Relaxed crystal structures

Fe2PtCu (P4/mmm), relaxed in r2SCAN:
{"group": "P4/mmm", "cell": {"a": 3.651, "c": 3.853}, "sites": [["Pt", "1a", 0, 0, 0], ["Cu", "1c", 0.5, 0.5, 0], ["Fe", "2e", 0, 0.5, 0.5]]}

FeCoPt (Imma), relaxed in r2SCAN:
{"group": "Imma", "cell": {"a": 4.739, "b": 4.783, "c": 6.736}, "sites": [["Fe", "4a", 0, 0, 0], ["Co", "4d", 0.25, 0.25, 0.75], ["Pt", "4e", 0, 0.25, 0.3757]]}
